Relaxed surfaces of NdMgNi4H4 (Pmn21)

Miller indices refer to the conventional cell with roughly a = 5.1 Å, b = 5.5 Å, c = 7.3 Å. A slab's termination, or an adsorbate's site, needn't be the most stable one. Unless it was free, the lattice is the bulk crystal's, which may come from another functional.

A (001) slab (32 H, 8 Mg, 8 Nd and 32 Ni atoms), relaxed in r2SCAN with the first 32 atoms held:
80
Lattice="5.0464 0 0 0 10.8714 0 0 0 30.1568" pbc="T T F"
Ni 1.224 1.481 12.325
Ni 3.822 1.481 12.325
Ni 1.224 6.917 12.325
Ni 3.822 6.917 12.325
Nd 2.523 4.328 13.21
Nd 2.523 9.764 13.21
H 0 4.237 13.278
H 0 9.673 13.278
Ni 0 2.757 13.958
Ni 0 8.192 13.958
Ni 0 0.288 14.088
Ni 0 5.724 14.088
Mg 2.523 1.708 14.833
Mg 2.523 7.144 14.833
H 1.253 5.364 15.078
H 3.793 5.364 15.078
H 1.253 10.8 15.078
H 3.793 10.8 15.078
H 0 3.079 15.561
H 0 8.514 15.561
Ni 1.299 3.954 15.984
Ni 3.748 3.954 15.984
Ni 1.299 9.39 15.984
Ni 3.748 9.39 15.984
Nd 0 1.108 16.869
H 2.523 1.198 16.937
Nd 0 6.543 16.869
H 2.523 6.634 16.937
Ni 2.523 2.679 17.617
Ni 2.523 8.115 17.617
Ni 2.523 5.148 17.747
Ni 2.523 10.583 17.747
H 0 3.006 8.092
H 5.046 4.795 8.064
H 0.001 8.442 8.092
H 0.001 10.231 8.064
Ni 1.189 3.914 8.824
Ni 3.857 3.913 8.824
Ni 1.19 9.349 8.824
Ni 3.858 9.35 8.824
Nd 0 1.152 9.507
Nd 0 6.587 9.507
H 2.523 1.245 9.561
H 2.523 6.68 9.561
Ni 2.522 2.706 10.363
Ni 2.523 5.195 10.364
Ni 2.524 8.141 10.363
Ni 2.524 10.631 10.364
Mg 0 3.752 11.207
Mg 0 9.188 11.207
H 1.279 0.112 11.388
H 3.768 0.113 11.389
H 1.278 5.549 11.389
H 3.767 5.548 11.388
H 2.523 2.36 11.955
H 2.523 7.796 11.955
Mg 5.029 3.739 18.508
Mg 0.017 9.175 18.508
H 3.771 0.068 18.731
H 1.276 5.504 18.731
H 1.281 0.047 18.777
H 3.766 5.483 18.777
H 2.471 2.298 19.199
H 2.575 7.734 19.199
Ni 3.825 1.491 19.604
Ni 1.221 6.927 19.604
Ni 1.203 1.436 19.719
Ni 3.843 6.871 19.719
Nd 2.492 4.264 20.478
Nd 2.554 9.7 20.477
Ni 4.958 2.836 21.173
Ni 0.089 8.272 21.173
Ni 4.935 0.223 21.367
Ni 0.111 5.659 21.368
H 4.47 4.23 21.889
H 0.577 9.666 21.889
Mg 2.611 1.52 22.039
Mg 2.436 6.956 22.039
H 1.354 5.337 22.325
H 3.693 10.772 22.325

A (011) slab (48 H, 12 Mg, 12 Nd and 48 Ni atoms, net moment 0.2 μB), relaxed in r2SCAN with the first 42 atoms held:
120
Lattice="5.0464 0 0 0 18.2324 0 0 0 28.6111" pbc="T T F"
H 2.523 0.053 12.124
H 2.523 9.169 12.124
Ni 0 1.941 13.028
Ni 0 11.058 13.028
Ni 1.224 8.986 13.078
Ni 3.822 8.986 13.078
Ni 1.224 18.102 13.078
Ni 3.822 18.102 13.078
Ni 1.299 4.282 13.275
Ni 3.748 4.282 13.275
Ni 1.299 13.398 13.275
Ni 3.748 13.398 13.275
Ni 2.523 6.409 13.368
Ni 2.523 15.525 13.368
H 0 3.421 13.726
H 1.27 7.419 13.67
H 3.776 7.419 13.67
H 0 12.537 13.726
H 1.27 16.535 13.67
H 3.776 16.535 13.67
Mg 2.523 2.019 14.392
Mg 2.523 11.135 14.392
Mg 0 6.16 14.953
Mg 0 15.277 14.953
Ni 0 0.574 15.088
Ni 0 9.69 15.088
Ni 2.523 4.832 15.273
Ni 2.523 13.949 15.273
Nd 2.523 8.153 15.685
Nd 2.523 17.269 15.685
H 0 8.154 15.798
H 0 17.27 15.798
H 1.253 1.155 15.967
H 3.793 1.155 15.967
H 1.253 10.271 15.967
H 3.793 10.271 15.967
Nd 0 3.295 16.088
H 2.523 3.404 16.056
Nd 0 12.411 16.088
H 2.523 12.52 16.056
H 2.523 5.928 16.487
H 2.523 15.044 16.487
H 2.523 3.47 8.155
H 0 6.678 8.196
H 0 15.739 8.199
H 1.398 10.495 8.289
H 3.648 10.495 8.289
H 1.371 1.346 8.422
H 3.675 1.346 8.422
Ni 1.2 2.906 8.886
Ni 3.847 2.906 8.886
Ni 2.523 0.39 9.017
Ni 0 5.178 8.994
Ni 2.523 9.606 9.015
Ni 1.209 11.944 8.962
Ni 3.838 11.944 8.962
Ni 0 14.244 8.993
Ni 1.248 7.379 9.073
Ni 3.798 7.379 9.073
Ni 1.242 16.458 9.079
Ni 3.804 16.458 9.079
Mg 2.523 5.141 9.426
Mg 2.523 14.216 9.506
Mg 0 0.489 9.711
Mg 0 9.608 9.722
Ni 0 3.717 10.839
Ni 0 12.841 10.848
Ni 2.523 8.102 10.914
Ni 2.523 17.194 10.928
Nd 2.523 2.213 11.272
Nd 2.523 11.32 11.308
H 0 2.156 11.445
H 0 11.273 11.443
Nd 0 6.603 11.562
Nd 0 15.724 11.571
H 1.237 4.383 11.655
H 3.81 4.383 11.655
H 2.523 6.683 11.721
H 1.239 13.503 11.651
H 3.807 13.503 11.651
H 2.523 15.779 11.724
Ni 0 7.815 17.401
Ni 0 16.935 17.396
Ni 1.224 5.762 17.458
Ni 3.822 5.762 17.458
Ni 1.221 14.879 17.453
Ni 3.825 14.879 17.453
Ni 1.302 1.039 17.658
Ni 3.745 1.039 17.658
Ni 1.306 10.184 17.665
Ni 3.741 10.184 17.665
Ni 2.523 12.324 17.749
Ni 2.523 3.195 17.776
H 1.271 4.202 18.041
H 3.775 4.202 18.041
H 0 9.315 18.02
H 1.278 13.338 18.042
H 3.769 13.338 18.042
H 0 0.193 18.057
Mg 2.523 7.876 18.771
Mg 2.523 16.981 18.766
Mg 0 2.976 19.208
Mg 0 12.116 19.19
Ni 0 6.449 19.521
Ni 0 15.557 19.52
Ni 2.523 1.542 19.64
Ni 2.523 10.811 19.691
Nd 2.523 4.935 19.988
Nd 2.523 14.04 20.016
H 0 4.888 20.22
H 0 13.978 20.221
Nd 0 0.095 20.301
Nd 0 9.189 20.256
H 1.209 7.039 20.412
H 3.837 7.039 20.412
H 1.22 16.153 20.406
H 3.826 16.153 20.406
H 2.523 9.427 20.516
H 2.523 11.761 20.918
H 2.523 0.92 21.054
